Relaxed structures: Ba2CdAs2

In Ba2CdAs2, a fraction x of the As atoms was replaced by P. Every composition used one cell of 10 atoms with 4 of these sites, and the atoms and the lattice relaxed.

Ba4Cd2As3P (Cm), relaxed in PBEsol (GPAW):
{"group": "Cm", "cell": {"a": 15.042, "b": 6.624, "c": 7.065, "beta": 117.3}, "sites": [["As", "2a", 0.1142, 0, 0.3291], ["As", "2a", 0.3868, 0, 0.1071], ["As", "2a", 0.3873, 0.5, 0.6722], ["Ba", "2a", 0.1385, 0.5, 0.4607], ["Ba", "2a", 0.1395, 0, 0.8233], ["Ba", "2a", 0.3557, 0.5, 0.1661], ["Ba", "2a", 0.3621, 0, 0.5489], ["Cd", "4b", 0.0029, 0.254, 0.0014], ["P", "2a", 0.1102, 0.5, 0.8899]]}

Ba4Cd2As3P (Cm), relaxed in r2SCAN (VASP):
{"group": "Cm", "cell": {"a": 15.208, "b": 6.716, "c": 7.142, "beta": 117.39}, "sites": [["As", "2a", 0.1139, 0, 0.3293], ["As", "2a", 0.3868, 0, 0.1063], ["As", "2a", 0.3874, 0.5, 0.6718], ["Ba", "2a", 0.139, 0.5, 0.461], ["Ba", "2a", 0.1399, 0, 0.8238], ["Ba", "2a", 0.3557, 0.5, 0.1665], ["Ba", "2a", 0.3616, 0, 0.5479], ["Cd", "4b", 0.0027, 0.2536, 0.0012], ["P", "2a", 0.1103, 0.5, 0.891]]}

Ba2CdAsP (Ima2), relaxed in PBEsol (GPAW):
{"group": "Ima2", "cell": {"a": 6.58, "b": 7.047, "c": 13.266}, "sites": [["As", "4b", 0.25, 0.2177, 0.3628], ["Ba", "4b", 0.25, 0.1752, 0.6119], ["Ba", "4b", 0.25, 0.6897, 0.3923], ["Cd", "4a", 0, 0, 0.2442], ["P", "4b", 0.25, 0.7175, 0.6388]]}

Ba2CdAsP (Ima2), relaxed in r2SCAN (VASP):
{"group": "Ima2", "cell": {"a": 6.674, "b": 7.122, "c": 13.408}, "sites": [["As", "4b", 0.25, 0.2176, 0.3627], ["Ba", "4b", 0.25, 0.1759, 0.6113], ["Ba", "4b", 0.25, 0.6892, 0.3925], ["Cd", "4a", 0, 0, 0.2446], ["P", "4b", 0.25, 0.717, 0.6388]]}

Ba4Cd2AsP3 (Cm), relaxed in PBEsol (GPAW):
{"group": "Cm", "cell": {"a": 14.861, "b": 6.532, "c": 7.029, "beta": 117.55}, "sites": [["As", "2a", 0.3863, 0.5, 0.671], ["Ba", "2a", 0.1362, 0.5, 0.4605], ["Ba", "2a", 0.1428, 0, 0.8217], ["Ba", "2a", 0.358, 0.5, 0.1708], ["Ba", "2a", 0.3588, 0, 0.5401], ["Cd", "4b", 0.0029, 0.2535, 0.0043], ["P", "2a", 0.1108, 0, 0.3258], ["P", "2a", 0.1112, 0.5, 0.8917], ["P", "2a", 0.3901, 0, 0.1098]]}

Ba4Cd2AsP3 (Cm), relaxed in r2SCAN (VASP):
{"group": "Cm", "cell": {"a": 15.03, "b": 6.63, "c": 7.101, "beta": 117.59}, "sites": [["As", "2a", 0.3864, 0.5, 0.6708], ["Ba", "2a", 0.1368, 0.5, 0.4606], ["Ba", "2a", 0.143, 0, 0.8225], ["Ba", "2a", 0.3579, 0.5, 0.1707], ["Ba", "2a", 0.3585, 0, 0.5399], ["Cd", "4b", 0.0027, 0.2532, 0.0041], ["P", "2a", 0.1108, 0, 0.3259], ["P", "2a", 0.1113, 0.5, 0.8927], ["P", "2a", 0.3899, 0, 0.1088]]}

Ba2CdP2 (Ibam), relaxed in PBEsol (GPAW):
{"group": "Ibam", "cell": {"a": 7.005, "b": 13.089, "c": 6.488}, "sites": [["Ba", "8j", 0.1792, 0.3592, 0.5], ["Cd", "4a", 0, 0, 0.25], ["P", "8j", 0.2172, 0.1108, 0.5]]}

Ba2CdP2 (Ibam), relaxed in r2SCAN (VASP):
{"group": "Ibam", "cell": {"a": 7.076, "b": 13.234, "c": 6.587}, "sites": [["Ba", "8j", 0.1797, 0.3589, 0.5], ["Cd", "4a", 0, 0, 0.25], ["P", "8j", 0.2168, 0.1109, 0.5]]}
